Relaxed structures from a DFT study of the gas-phase ligand exchange Cu(iPr-amd) + BH3 → CuH + BH2N(C(CH3)(NCH(CH3)2))(CH(CH3)2); iPr-amd: N,N'-diisopropylacetamidinate

They can include metastable forms and fragments. Learned potentials proposed many of the starting structures.

A free molecule (1 B, 8 C, 19 H and 2 N atoms, singlet), relaxed in ωB97X-D3(BJ):
30
pbc="F F F"
B -0.072 -1.19 -0.573
H 0.738 -1.573 -1.39
H -0.96 -1.972 -0.307
N 0.576 -0.479 0.702
C 0.047 0.666 0.299
C 0.14 2.012 0.946
H -0.295 1.976 1.956
H 1.193 2.315 1.042
H -0.393 2.77 0.357
N -0.579 0.307 -0.812
C -1.67 0.961 -1.507
H -1.461 2.046 -1.531
C -2.999 0.735 -0.781
H -3.827 1.238 -1.305
H -2.955 1.125 0.249
H -3.221 -0.342 -0.726
C -1.711 0.443 -2.943
H -2.523 0.924 -3.51
H -0.758 0.637 -3.456
H -1.883 -0.645 -2.946
C 1.69 -0.696 1.603
H 1.616 0.047 2.418
C 1.57 -2.094 2.205
H 2.4 -2.295 2.9
H 0.619 -2.207 2.745
H 1.598 -2.851 1.404
C 3.027 -0.5 0.881
H 3.101 0.512 0.454
H 3.118 -1.222 0.054
H 3.874 -0.648 1.571

An intermediate (1 B, 8 C, 1 Cu, 20 H and 2 N atoms, singlet), relaxed in ωB97X-D3(BJ):
32
pbc="F F F"
Cu -1.262 -1.694 1.245
C 1.511 1.048 -0.269
H 2.398 0.791 0.316
H 1.763 0.922 -1.332
H 1.291 2.112 -0.098
C 0.325 0.182 0.109
N -0.864 0.402 -0.488
C -1.02 1.456 -1.508
H -0.046 1.932 -1.667
C -1.974 2.551 -1.026
H -2.034 3.362 -1.77
H -1.623 2.978 -0.074
H -2.986 2.152 -0.867
C -1.44 0.865 -2.855
H -1.472 1.655 -3.623
H -0.722 0.095 -3.179
H -2.434 0.401 -2.795
N 0.435 -0.772 1.01
C 1.683 -1.122 1.68
H 2.258 -0.215 1.938
C 2.545 -2.024 0.794
H 3.473 -2.323 1.309
H 2.819 -1.52 -0.146
H 1.982 -2.935 0.533
C 1.333 -1.817 2.994
H 0.754 -2.737 2.792
H 2.238 -2.105 3.552
H 0.723 -1.159 3.632
B -2.136 -0.423 -0.14
H -2.435 -0.312 1.097
H -1.975 -1.668 -0.41
H -3.107 -0.078 -0.753

The reactants' complex (1 B, 8 C, 1 Cu, 20 H and 2 N atoms, singlet), relaxed in ωB97X-D3(BJ):
32
pbc="F F F"
Cu 1.227 0.406 1.06
C -1.601 -0.774 -1.356
H -1.421 -0.375 -2.365
H -1.707 -1.863 -1.426
H -2.551 -0.352 -0.997
C -0.47 -0.377 -0.438
N 0.343 -1.211 0.182
C 0.37 -2.648 -0.012
H -0.661 -3.041 -0.108
C 1.148 -3.021 -1.278
H 0.685 -2.575 -2.173
H 1.188 -4.114 -1.42
H 2.18 -2.641 -1.209
C 0.991 -3.29 1.227
H 0.416 -3.028 2.128
H 1.024 -4.387 1.137
H 2.022 -2.923 1.364
N -0.182 0.902 -0.175
C -1.019 2.034 -0.515
H -1.565 1.815 -1.451
C -2.044 2.313 0.59
H -2.685 3.175 0.34
H -1.521 2.531 1.535
H -2.692 1.438 0.76
C -0.138 3.255 -0.769
H -0.742 4.129 -1.061
H 0.419 3.516 0.146
H 0.594 3.047 -1.564
B 1.988 2.03 1.86
H 2.739 2.654 1.167
H 1.314 2.581 2.683
H 2.352 0.797 2.139
